Relaxed crystal structures

CoNi3Si8 (R-3m), relaxed in r2SCAN:
{"group": "R-3m", "cell": {"a": 3.788, "c": 37.069}, "sites": [["Co", "3a", 0, 0, 0], ["Ni", "3b", 0, 0, 0.5], ["Ni", "6c", 0, 0, 0.2498], ["Si", "6c", 0, 0, 0.0611], ["Si", "6c", 0, 0, 0.1875], ["Si", "6c", 0, 0, 0.3137], ["Si", "6c", 0, 0, 0.4369]]}

CoNi4Si10 (I4/m), relaxed in r2SCAN:
{"group": "I4/m", "cell": {"a": 8.46, "c": 5.358}, "sites": [["Co", "2a", 0, 0, 0], ["Ni", "8h", 0.199, 0.4004, 0], ["Si", "4d", 0, 0.5, 0.25], ["Si", "16i", 0.0998, 0.1982, 0.2489]]}

Co2Ni5Si14 (C2/m), relaxed in r2SCAN:
{"group": "C2/m", "cell": {"a": 11.943, "b": 5.349, "c": 8.45, "beta": 98.18}, "sites": [["Co", "4i", 0.428, 0, 0.285], ["Ni", "2a", 0, 0, 0], ["Ni", "4i", 0.7144, 0, 0.143], ["Ni", "4i", 0.1432, 0, 0.4273], ["Si", "8j", 0.3576, 0.2487, 0.0725], ["Si", "8j", 0.5703, 0.248, 0.215], ["Si", "8j", 0.2871, 0.2491, 0.3573], ["Si", "4h", 0, 0.2531, 0.5]]}

CoNi3Si8 (C2/m), relaxed in r2SCAN:
{"group": "C2/m", "cell": {"a": 12.545, "b": 3.783, "c": 6.546, "beta": 100.2}, "sites": [["Co", "2a", 0, 0, 0], ["Ni", "2d", 0, 0.5, 0.5], ["Ni", "4i", 0.2491, 0, 0.7484], ["Si", "4i", 0.0606, 0, 0.6904], ["Si", "4i", 0.1858, 0, 0.062], ["Si", "4i", 0.3138, 0, 0.4383], ["Si", "4i", 0.4387, 0, 0.816]]}

CoNi3Si8 (Cmmm), relaxed in r2SCAN:
{"group": "Cmmm", "cell": {"a": 10.678, "b": 7.572, "c": 3.784}, "sites": [["Co", "2a", 0, 0, 0], ["Ni", "2b", 0.5, 0, 0], ["Ni", "4f", 0.25, 0.25, 0.5], ["Si", "8p", 0.124, 0.246, 0], ["Si", "4h", 0.1221, 0, 0.5], ["Si", "4h", 0.3739, 0, 0.5]]}
